Relaxed crystal structures

TbFe2B2 (I4/mmm), no spin, relaxed in r2SCAN:
{"group": "I4/mmm", "cell": {"a": 3.606, "c": 9.372}, "sites": [["Tb", "2a", 0, 0, 0], ["Fe", "4d", 0, 0.5, 0.25], ["B", "4e", 0, 0, 0.3353]]}
